Relaxed structures: MoSTe on Bi2Te2S

In the stack, the two sheets are strained by up to about 3% to share a cell.

The stack (Bi8Mo7S11Te15), relaxed in r2SCAN+rVV10:
41
Lattice="8.6812 0 0 -4.3406 7.5181 0 0 0 28.1934" pbc="T T F"
Te 0 0 7.074
Te 4.339 0.001 7.075
Te 2.172 3.759 7.075
Te 6.51 3.757 7.075
Bi -0.002 2.505 8.811
Bi 4.34 2.505 8.807
Bi -2.17 6.268 8.811
Bi 2.173 6.263 8.812
S 2.168 1.246 10.532
S 6.52 1.253 10.53
S 0.001 5.012 10.527
S 4.332 5.019 10.532
Bi 4.341 0 12.228
Bi 8.679 0 12.23
Bi -2.168 3.756 12.226
Bi 2.171 3.761 12.233
Te -0.014 2.517 13.975
Te 4.342 2.507 13.98
Te -2.153 6.265 13.964
Te 2.166 6.251 13.979
Te 4.031 0.879 17.801
Te 0.939 1.952 17.814
Te 6.509 3.036 17.795
Te 3.408 4.111 17.798
Te 0.308 5.182 17.791
Te -2.8 6.256 17.828
Te 2.797 7.341 17.813
Mo 0.309 0.173 19.745
Mo 5.889 1.248 19.727
Mo 2.796 2.319 19.728
Mo -0.309 3.394 19.72
Mo 5.267 4.461 19.731
Mo 2.167 5.541 19.722
Mo -0.927 6.611 19.73
S 4.031 0.887 21.22
S 0.934 1.97 21.223
S 6.515 3.034 21.216
S 3.406 4.11 21.22
S 0.311 5.179 21.216
S -2.787 6.25 21.227
S 2.781 7.331 21.224
